Relaxed surfaces of SrZrO3 (Pnma)

Miller indices refer to the conventional cell with roughly a = 5.8 Å, b = 8.2 Å, c = 5.8 Å. A slab's termination, or an adsorbate's site, needn't be the most stable one. Unless it was free, the lattice is the bulk crystal's, which may come from another functional.

A (010) slab (24 O, 8 Sr and 8 Zr atoms), relaxed in r2SCAN:
40
Lattice="5.7943 0 0 0 5.8398 0 0 0 31.8164" pbc="T T F"
O 2.364 3.004 7.686
Sr 0.063 2.768 7.924
O 4.388 1.388 9.329
O 4.635 4.222 9.353
Zr 2.917 2.974 9.518
Zr 5.745 5.837 9.948
O 1.311 1.578 9.972
O 1.547 4.496 10.133
Sr 2.794 0.194 11.755
O 3.347 2.788 11.783
Sr 0.063 3.041 11.777
O 5.287 5.773 11.837
O 1.27 1.623 13.496
O 1.627 4.567 13.497
Zr 2.917 2.917 13.772
Zr 0.013 5.831 13.941
O 4.176 1.28 14.218
O 4.538 4.19 14.192
O 0.457 0.105 15.928
Sr 5.741 2.744 15.912
O 2.44 3.025 15.888
Sr 2.951 5.663 15.904
O 4.153 1.27 17.625
O 4.516 4.2 17.598
Zr 2.885 2.911 17.875
Zr 5.774 5.837 18.045
O 1.27 1.647 18.319
O 1.627 4.543 18.32
Sr 2.834 0.121 20.039
O 3.405 2.853 19.979
O 5.344 5.708 20.033
Sr 0.103 3.114 20.062
O 1.35 1.576 21.684
O 1.586 4.498 21.844
Zr 2.947 2.917 21.869
Zr 5.775 0.054 22.298
O 4.057 1.302 22.463
O 4.304 4.308 22.488
Sr 2.834 5.688 23.893
O 0.533 0.084 24.13

A (010) slab (36 O, 12 Sr and 12 Zr atoms), relaxed in r2SCAN with the first 26 atoms held:
60
Lattice="5.7943 0 0 0 5.8398 0 0 0 38.2953" pbc="T T F"
Sr 2.859 0.178 14.179
O 3.329 2.811 14.179
Sr 0.039 3.098 14.179
O 5.363 5.731 14.179
O 1.243 1.666 15.908
O 1.654 4.586 15.908
Zr 0 0 16.231
Zr 2.897 2.92 16.231
O 4.141 1.254 16.554
O 4.551 4.174 16.554
O 0.431 0.108 18.283
Sr 5.756 2.742 18.283
O 2.466 3.028 18.283
Sr 2.936 5.662 18.283
O 4.141 1.254 20.012
O 4.551 4.174 20.012
Zr 0 0 20.335
Zr 2.897 2.92 20.335
O 1.243 1.666 20.658
O 1.654 4.586 20.658
Sr 2.859 0.178 22.387
O 3.329 2.811 22.387
Sr 0.039 3.098 22.387
O 5.363 5.731 22.387
O 1.243 1.666 24.116
O 1.654 4.586 24.116
O 1.368 1.541 7.829
O 1.529 4.461 7.829
Zr 2.833 2.905 8.122
Zr 0.064 5.825 8.122
O 4.293 1.416 8.342
O 4.398 4.336 8.342
Sr 5.732 2.833 9.949
Sr 2.96 5.753 9.949
O 0.415 0.058 10.073
O 2.482 2.978 10.073
O 4.148 1.265 11.802
O 4.543 4.185 11.802
Zr 5.786 0.021 12.144
Zr 2.905 2.941 12.144
O 1.262 1.65 12.464
O 1.635 4.57 12.464
Zr 2.899 2.919 24.439
Zr 5.793 5.839 24.439
O 4.138 1.253 24.754
O 4.553 4.173 24.754
O 0.411 0.113 26.492
Sr 5.768 2.744 26.47
O 2.486 3.033 26.492
Sr 2.924 5.664 26.47
O 4.07 1.188 28.288
O 4.621 4.108 28.288
Zr 0.016 0.034 28.584
Zr 2.881 2.954 28.584
O 1.161 1.758 28.837
O 1.736 4.678 28.837
Sr 3.017 0.255 30.429
Sr 5.674 3.175 30.429
O 3.276 2.757 30.583
O 5.415 5.677 30.583

A (101) slab (60 O, 20 Sr and 20 Zr atoms), relaxed in r2SCAN with the first 40 atoms held:
100
Lattice="8.2082 0 0 0 8.2266 0 0 0 34.4447" pbc="T T F"
O 2.052 3.79 13.64
O 4.427 1.962 13.732
O 7.885 1.962 13.732
O 6.156 7.749 13.793
Zr 0 4.017 14.022
Zr 4.104 4.017 14.022
Zr 0 8.13 14.022
Zr 4.104 8.13 14.022
O 2.052 0.284 14.252
O 0.323 6.072 14.313
O 3.781 6.072 14.313
O 6.156 4.244 14.405
Sr 6.156 2.043 15.926
Sr 6.156 6.211 15.981
O 4.427 0.178 16.08
O 7.885 0.178 16.08
O 0.323 3.71 16.078
O 3.781 3.71 16.078
Sr 2.052 1.845 16.232
Sr 2.052 5.904 16.177
O 4.427 6.043 17.845
O 7.885 6.043 17.845
O 2.052 7.871 17.753
O 6.156 3.604 17.906
Zr 0 3.985 18.136
Zr 4.104 3.985 18.136
Zr 0 8.098 18.136
Zr 4.104 8.098 18.136
O 0.323 1.926 18.426
O 3.781 1.926 18.426
O 2.052 4.366 18.365
O 6.156 0.098 18.518
Sr 6.156 6.124 20.04
Sr 6.156 2.065 20.094
O 4.427 4.259 20.193
O 7.885 4.259 20.193
O 0.323 7.791 20.191
O 3.781 7.791 20.191
Sr 2.052 1.759 20.29
Sr 2.052 5.926 20.345
O 4.481 0.128 7.849
O 7.831 0.128 7.849
O 0.361 3.892 7.877
O 3.743 3.892 7.877
Sr 6.156 6.462 7.921
Sr 6.156 1.9 7.96
Sr 2.052 2.006 8.095
Sr 2.052 5.774 8.054
O 2.052 7.844 9.456
O 6.156 3.582 9.714
O 4.499 6.101 9.674
O 7.813 6.101 9.674
Zr 4.118 4.038 9.879
Zr 8.194 4.038 9.879
Zr 0.027 8.154 9.859
Zr 4.077 8.154 9.859
O 0.401 1.982 10.114
O 3.703 1.982 10.114
O 6.156 0.246 10.198
O 2.052 4.474 10.155
Sr 6.156 6.18 11.826
Sr 6.156 2.117 11.907
O 4.428 4.296 11.975
O 7.884 4.296 11.975
O 0.317 7.88 11.958
O 3.787 7.88 11.958
Sr 2.052 1.831 12.078
Sr 2.052 5.995 12.138
O 2.052 3.727 21.836
O 4.405 1.896 21.959
O 7.907 1.896 21.959
O 6.156 7.697 21.986
Zr 0.002 3.963 22.227
Zr 4.102 3.963 22.227
Zr 4.114 8.057 22.235
Zr 8.199 8.057 22.235
O 2.052 0.201 22.529
O 0.329 6.008 22.514
O 3.775 6.008 22.514
O 6.156 4.16 22.647
O 4.472 0.068 24.313
O 7.841 0.068 24.313
Sr 6.156 2.029 24.282
O 0.326 3.666 24.29
O 3.778 3.666 24.29
Sr 6.156 6.058 24.372
Sr 2.052 1.796 24.546
Sr 2.052 5.966 24.494
O 6.156 3.921 26.022
O 4.157 5.997 25.994
O 8.155 5.997 25.994
O 2.052 7.985 26.099
Zr 0.034 3.919 26.235
Zr 4.07 3.919 26.235
Zr 4.179 8.071 26.267
Zr 8.133 8.071 26.267
O 0.068 1.882 26.433
O 4.036 1.882 26.433
O 2.052 4.094 26.558
O 6.156 7.993 26.736
